Relaxed structures: P4/mbm YB4(100) on Fm-3m Co2MnSn(111)

1 cell of YB4(100) on 2 of Co2MnSn(111), with [001] along [10-1]; the film is strained by +4.6% and +2.4% in the plane and −1.3% along its normal. The learned potential PET-MAD placed the film on the substrate, for up to three pairs of terminations. DFT then relaxed up to 6 Å on each side of the interface, with the rest of the substrate held and the rest of the film rigid, and the same atoms of each slab alone.

The interface (32 B, 16 Co, 8 Mn, 8 Sn and 8 Y atoms), relaxed in r2SCAN+rVV10:
72
Lattice="4.197 0 0 0 7.2694 0 0 0 40.32" pbc="T T F"
Sn 2.099 1.212 6.941
Sn 0 4.846 6.941
Co 0 2.423 7.798
Co 2.099 6.058 7.798
Mn 0 0 8.655
Mn 2.099 3.635 8.655
Co 2.099 1.212 9.511
Co 0 4.846 9.511
Sn 0 2.423 10.368
Sn 2.099 6.058 10.368
Co 0 0 11.225
Co 2.099 3.635 11.225
Mn 2.099 1.212 12.082
Mn 0 4.846 12.082
Co 0 2.423 12.938
Co 2.099 6.058 12.938
Sn 0 0 13.795
Sn 2.099 3.635 13.795
Co 4.195 4.848 14.63
Co 2.098 1.212 14.689
Mn 0.001 2.415 15.499
Mn 2.099 6.07 15.489
Co 4.187 0.024 16.37
Co 2.11 3.619 16.383
Sn 0.009 4.844 17.16
Sn 2.083 1.22 17.31
Co 4.196 2.444 18.148
Co 2.099 6.044 18.084
Mn 4.127 0.004 18.875
Mn 2.114 3.7 18.893
Co 0.15 4.988 19.789
B 2.278 5.663 19.98
Co 1.983 0.478 20.16
Y 4.059 2.55 20.882
B 1.891 4.498 21.24
B 1.899 6.264 21.578
B 0.682 0.269 21.817
B 3.191 0.284 21.85
B 1.94 1.493 22.066
B 1.957 3.234 22.475
Y 4.017 5.242 23.082
B 1.946 7.228 23.055
Y 4.041 1.585 24.116
B 1.935 3.621 24.126
B 1.928 6.886 24.748
B 1.928 5.162 25.099
B 0.685 3.909 25.37
B 3.175 3.907 25.374
B 1.933 2.634 25.622
B 1.93 0.909 25.96
B 1.929 4.16 26.608
Y 4.024 6.224 26.624
B 1.927 0.526 27.629
Y 4.023 2.599 27.616
B 1.932 4.541 28.279
B 1.928 6.27 28.602
B 0.679 0.265 28.88
B 3.176 0.266 28.878
B 1.928 1.531 29.124
B 1.93 3.249 29.47
B 1.929 0.012 30.099
Y 4.023 5.176 30.11
B 1.927 3.664 31.138
Y 4.023 1.653 31.152
B 1.928 6.912 31.793
B 1.926 5.196 32.036
B 0.683 3.914 32.424
B 3.17 3.912 32.425
B 1.924 0.999 32.74
B 1.925 2.685 32.729
Y 4.026 6.092 33.528
B 1.927 4.333 33.584

The strained slab of P4/mbm YB4(100) alone (32 B and 8 Y atoms), relaxed in r2SCAN+rVV10:
40
Lattice="4.197 0 0 0 7.2694 0 0 0 26.88" pbc="T T F"
B 2.015 0.481 6.932
Y 4.114 2.175 6.977
B 2.015 6.097 7.821
B 2.015 4.423 7.863
B 0.776 0.065 8.12
B 3.255 0.066 8.121
B 2.015 1.326 8.51
B 2.015 3.031 8.759
Y 4.114 5.071 9.382
B 2.015 7.083 9.411
Y 4.114 1.371 10.435
B 2.015 3.421 10.447
B 2.015 6.676 11.081
B 2.015 4.957 11.435
B 0.773 3.699 11.672
B 3.257 3.699 11.672
B 2.015 2.423 11.948
B 2.017 0.696 12.281
B 2.016 3.946 12.929
Y 4.111 6.011 12.945
B 2.014 0.312 13.95
Y 4.11 2.385 13.936
B 2.019 4.328 14.6
B 2.014 6.056 14.923
B 0.766 0.051 15.201
B 3.263 0.052 15.199
B 2.015 1.318 15.445
B 2.017 3.036 15.791
Y 4.11 4.963 16.431
B 2.015 7.068 16.419
Y 4.11 1.439 17.472
B 2.014 3.451 17.459
B 2.015 6.699 18.114
B 2.013 4.983 18.357
B 0.77 3.7 18.745
B 3.257 3.698 18.745
B 2.011 2.472 19.05
B 2.011 0.786 19.061
Y 4.112 5.879 19.848
B 2.014 4.12 19.905
